Relaxed point defects in Nb5GaSn2 (I4/mcm)

Each is one defect in a periodic cell, named by the atoms that it adds and removes. Nearby atoms may have rearranged, and its site needn't be the most stable one. Unless it was free, the lattice is the bulk crystal's, which may come from another functional.

One interstitial He atom (Ga2HeNb10Sn4), relaxed in r2SCAN with the lattice free:
17
Lattice="0.0232 0.0233 -5.2644 -5.3531 5.4234 -7.8963 5.272 5.2712 7.8477" pbc="T T T"
Nb -3.133 4.86 -7.844
Sn -1.755 3.718 -5.608
Nb -0.751 8.465 -5.252
Nb -3.023 6.263 -5.215
Nb 0.066 5.539 -3.969
Ga 0.015 0.079 -3.877
He -1.577 3.895 -3.296
Nb -0.636 2.316 -2.579
Sn -1.79 7.308 -2.62
Nb 0.793 8.493 -2.547
Nb 0.077 5.549 -1.296
Ga -0.018 0.087 -1.244
Nb 0.766 2.426 0.047
Nb 2.969 4.698 0.011
Sn 1.825 7.297 0.066
Sn 1.813 3.659 2.643
Nb 2.997 6.242 2.717
